Relaxed structures: Pca21 HfO2(110) on F-43m BeSe(110)

1 cell of HfO2(110) on 2 of BeSe(110), with [001] along [001]; the film is strained by +2.4% and +0.7% in the plane and −0.8% along its normal. The learned potential PET-MAD placed the film on the substrate, for up to three pairs of terminations. DFT then relaxed up to 6 Å on each side of the interface, with the rest of the substrate held and the rest of the film rigid, and the same atoms of each slab alone.

The interface (20 Be, 20 Hf, 40 O and 20 Se atoms), relaxed in r2SCAN+rVV10:
100
Lattice="0 5.1555 0 -7.291 0 0 0 0 48" pbc="T T F"
Se -7.289 1.208 6.614
Se -3.643 1.208 6.614
Be -5.466 2.209 7.162
Be -1.821 2.209 7.162
Be -7.288 0.011 8.492
Be -3.643 0.011 8.492
Se -5.467 3.871 8.555
Se -1.821 3.871 8.555
Se -7.29 1.28 10.362
Se -3.645 1.28 10.362
Be -5.467 2.573 10.383
Be -1.821 2.573 10.383
Be -3.646 0 12.183
Be 0 0 12.183
Se -5.468 3.867 12.183
Se -1.823 3.867 12.183
Se -3.646 1.289 14.006
Se 0 1.289 14.006
Be -5.468 2.578 14.006
Be -1.823 2.578 14.006
Be -3.646 0 15.829
Be 0 0 15.829
Se -5.468 3.867 15.829
Se -1.823 3.867 15.829
Se -3.646 1.289 17.651
Se 0 1.289 17.651
Be -5.468 2.578 17.651
Be -1.823 2.578 17.651
Se -1.826 3.878 19.443
Be -3.656 0.03 19.509
Se -5.467 3.868 19.455
Be -7.283 5.139 19.479
Be -1.854 2.477 21.14
Be -5.428 2.545 21.217
Se -7.281 1.263 21.337
Se -3.653 1.258 21.36
Se -1.711 3.737 22.965
Se -5.53 3.886 23.069
Be -0.107 0.037 23.285
Be -3.537 4.622 23.873
O -0.406 0.691 24.723
O -3.392 0.843 24.894
O -3.548 3.453 25.054
Hf -5.245 2.247 25.226
Hf -1.705 2.245 25.207
O -7.082 3.068 25.688
O -5.521 0.422 26.214
Hf -3.569 4.817 26.69
Hf -0.059 4.852 26.726
O -1.764 0.962 26.99
O -1.887 3.549 26.953
O -4.767 3.01 27.059
O -7.043 3.589 28.437
O -4.134 0.442 28.488
O -6.915 1.001 28.567
Hf -1.448 2.283 28.699
Hf -5.241 2.259 28.865
O -3.266 3.012 29.295
O -1.766 0.436 29.778
Hf -7.093 4.846 30.256
Hf -3.571 4.853 30.383
O -5.412 3.564 30.517
O -5.282 0.983 30.646
O -0.899 3.027 30.614
O -3.249 3.566 32.035
O -0.347 0.439 32.067
O -3.118 0.993 32.164
Hf -4.951 2.272 32.299
Hf -1.424 2.266 32.421
O -6.764 3.007 32.895
O -5.265 0.439 33.376
Hf -3.299 4.846 33.845
Hf -7.069 4.853 33.972
O -1.618 3.564 34.106
O -1.489 0.983 34.235
O -4.396 3.027 34.203
O -6.747 3.566 35.625
O -3.844 0.439 35.656
O -6.616 0.993 35.754
Hf -1.157 2.272 35.888
Hf -4.922 2.266 36.011
O -2.97 3.007 36.484
O -1.466 0.435 36.968
Hf -6.771 4.82 37.385
Hf -3.3 4.872 37.532
O -5.104 3.569 37.691
O -0.6 3.017 37.811
O -4.993 0.979 37.852
O -7.278 0.493 39.199
O -2.918 3.599 39.195
O -2.863 1.004 39.328
Hf -4.64 2.292 39.656
Hf -1.166 2.274 39.669
O -6.483 3.05 40.067
O -4.984 0.578 40.888
Hf -2.961 4.776 40.908
Hf -6.898 4.878 40.937
O -1.287 3.619 41.201
O -1.196 0.916 41.392
O -4.093 3.216 41.365

The strained slab of Pca21 HfO2(110) alone (20 Hf and 40 O atoms), relaxed in r2SCAN+rVV10:
60
Lattice="0 5.1555 0 -7.291 0 0 0 0 30.24" pbc="T T F"
O -0.646 0.6 6.896
O -3.562 3.455 6.868
O -3.451 1.001 7.069
Hf -5.143 2.254 7.318
Hf -1.782 2.155 7.352
O -7.047 3.117 7.397
O -5.549 0.434 8.193
Hf -3.578 4.809 8.591
Hf -0.098 4.833 8.609
O -1.884 3.542 8.935
O -1.815 0.977 9.068
O -4.754 3.023 9.058
O -4.141 0.397 10.449
O -7.038 3.524 10.404
O -6.925 0.959 10.568
Hf -1.444 2.261 10.726
Hf -5.257 2.209 10.868
O -3.276 2.969 11.296
O -1.769 0.401 11.79
Hf -7.096 4.811 12.241
Hf -3.574 4.818 12.367
O -5.415 3.53 12.501
O -5.285 0.949 12.63
O -0.902 2.993 12.598
O -3.252 3.532 14.02
O -0.35 0.404 14.051
O -3.121 0.959 14.149
Hf -4.954 2.238 14.284
Hf -1.427 2.232 14.406
O -6.767 2.973 14.88
O -5.268 0.405 15.361
Hf -3.302 4.811 15.83
Hf -7.072 4.818 15.957
O -1.621 3.53 16.091
O -1.492 0.949 16.22
O -4.399 2.993 16.188
O -3.847 0.404 17.641
O -6.75 3.532 17.609
O -6.619 0.959 17.738
Hf -1.16 2.238 17.873
Hf -4.925 2.232 17.995
O -2.973 2.973 18.469
O -1.469 0.4 18.953
Hf -6.774 4.785 19.369
Hf -3.304 4.838 19.516
O -5.107 3.535 19.676
O -4.996 0.944 19.837
O -0.603 2.982 19.796
O -7.281 0.458 21.184
O -2.922 3.564 21.18
O -2.866 0.97 21.312
Hf -4.643 2.257 21.641
Hf -1.169 2.239 21.654
O -6.486 3.015 22.051
O -4.987 0.544 22.872
Hf -2.964 4.742 22.893
Hf -6.901 4.844 22.922
O -1.29 3.585 23.186
O -4.096 3.182 23.35
O -1.199 0.882 23.377

The interface (20 Be, 20 Hf, 40 O and 20 Se atoms), relaxed in r2SCAN+rVV10:
100
Lattice="0 5.1555 0 -7.291 0 0 0 0 50.4" pbc="T T F"
Se -7.289 1.208 7.413
Se -3.643 1.208 7.413
Be -5.466 2.209 7.961
Be -1.821 2.209 7.961
Be -7.288 0.011 9.291
Be -3.643 0.011 9.291
Se -5.467 3.871 9.353
Se -1.821 3.871 9.353
Se -7.29 1.28 11.161
Se -3.645 1.28 11.161
Be -5.467 2.573 11.182
Be -1.821 2.573 11.182
Be -3.646 0 12.982
Be 0 0 12.982
Se -5.468 3.867 12.982
Se -1.823 3.867 12.982
Se -3.646 1.289 14.805
Se 0 1.289 14.805
Be -5.468 2.578 14.805
Be -1.823 2.578 14.805
Be -3.646 0 16.627
Be 0 0 16.627
Se -5.468 3.867 16.627
Se -1.823 3.867 16.627
Se -3.646 1.289 18.45
Se 0 1.289 18.45
Be -5.468 2.578 18.45
Be -1.823 2.578 18.45
Se -5.461 3.872 20.235
Be -3.647 0.014 20.307
Se -1.835 3.87 20.272
Be -0.005 5.146 20.26
Be -5.458 2.582 22.022
Se -0.008 1.287 22.054
Be -1.834 2.552 22.058
Se -3.644 1.264 22.198
Se -5.502 3.906 23.792
Se -1.804 3.775 23.939
Be -0.082 0.105 23.988
Be -3.617 5.03 24.199
O -0.197 1.123 25.173
O -3.549 0.644 25.608
Hf -5.604 2.042 25.835
Hf -1.977 1.965 25.994
O -3.859 3.035 26.362
O -6.785 3.438 26.391
O -5.959 1.019 27.555
O -1.726 3.236 27.589
O -1.584 0.648 27.657
Hf -3.462 4.462 27.804
Hf -7.184 4.492 27.982
O -5.235 3.771 28.537
O -3.717 1.188 28.881
Hf -1.78 1.919 29.387
Hf -5.521 1.904 29.501
O -0.1 3.193 29.656
O -2.862 3.762 29.711
O -7.249 0.648 29.77
O -2.308 1.16 31.188
O -5.211 3.188 31.157
O -5.08 0.605 31.285
Hf -6.912 4.482 31.42
Hf -3.386 4.488 31.542
O -1.434 3.747 32.016
O -7.226 1.159 32.497
Hf -5.261 1.909 32.966
Hf -1.739 1.901 33.093
O -3.58 3.19 33.227
O -6.358 3.727 33.324
O -3.45 0.616 33.356
O -1.417 3.188 34.746
O -5.806 1.16 34.777
O -1.286 0.605 34.875
Hf -3.119 4.482 35.009
Hf -6.883 4.488 35.132
O -4.932 3.747 35.606
O -3.433 1.159 36.086
Hf -1.467 1.909 36.556
Hf -5.237 1.901 36.682
O -7.077 3.19 36.816
O -6.948 0.616 36.945
O -2.564 3.727 36.913
O -4.95 3.207 38.33
O -1.98 1.147 38.381
O -4.764 0.622 38.451
Hf -6.641 4.505 38.593
Hf -3.043 4.533 38.687
O -1.105 3.756 39.272
O -6.909 1.187 39.704
Hf -4.948 1.949 40.107
O -3.282 3.214 40.356
Hf -1.406 1.857 40.455
O -5.973 3.849 40.528
O -3.16 0.647 40.579
O -5.502 1.42 41.939
O -0.963 0.328 42.043
Hf -2.729 4.359 42.016
O -1.408 2.912 42.148
Hf -6.25 4.841 42.179
O -4.472 4.265 42.983

The strained slab of Pca21 HfO2(110) alone (20 Hf and 40 O atoms), relaxed in r2SCAN+rVV10:
60
Lattice="0 5.1555 0 -7.291 0 0 0 0 32" pbc="T T F"
O -0.42 1.653 7.085
O -3.531 0.35 7.926
Hf -5.915 2.202 7.867
Hf -2.165 1.761 8.047
O -3.92 2.91 8.049
O -6.638 3.946 8.131
O -6.218 1.254 9.533
O -1.722 3.199 9.474
Hf -3.495 4.409 9.602
O -1.613 0.607 9.693
Hf -7.237 4.492 9.943
O -5.276 3.764 10.386
O -3.782 1.173 10.778
Hf -1.836 1.926 11.363
Hf -5.539 1.904 11.46
O -0.128 3.174 11.608
O -7.238 0.608 11.727
O -2.895 3.714 11.671
O -2.329 1.135 13.138
O -5.232 3.163 13.107
O -5.101 0.58 13.236
Hf -6.933 4.457 13.37
Hf -3.407 4.463 13.493
O -1.456 3.722 13.967
O -7.248 1.134 14.447
Hf -5.282 1.884 14.917
Hf -1.761 1.876 15.043
O -3.601 3.165 15.177
O -3.472 0.591 15.306
O -6.379 3.702 15.274
O -5.827 1.135 16.727
O -1.439 3.163 16.696
O -1.307 0.58 16.825
Hf -3.14 4.457 16.96
Hf -6.904 4.463 17.082
O -4.953 3.722 17.556
O -3.454 1.134 18.037
Hf -1.488 1.884 18.506
Hf -5.258 1.876 18.633
O -7.098 3.165 18.766
O -6.969 0.591 18.896
O -2.585 3.702 18.863
O -2.002 1.122 20.331
O -4.971 3.182 20.28
O -4.785 0.597 20.401
Hf -6.662 4.48 20.543
Hf -3.064 4.508 20.637
O -1.126 3.731 21.222
O -6.93 1.162 21.654
Hf -4.969 1.924 22.057
O -3.303 3.189 22.306
Hf -1.427 1.831 22.405
O -3.181 0.622 22.529
O -5.994 3.824 22.478
O -5.523 1.395 23.889
O -0.984 0.302 23.994
Hf -2.75 4.333 23.966
O -1.429 2.886 24.098
Hf -6.271 4.816 24.13
O -4.493 4.24 24.933
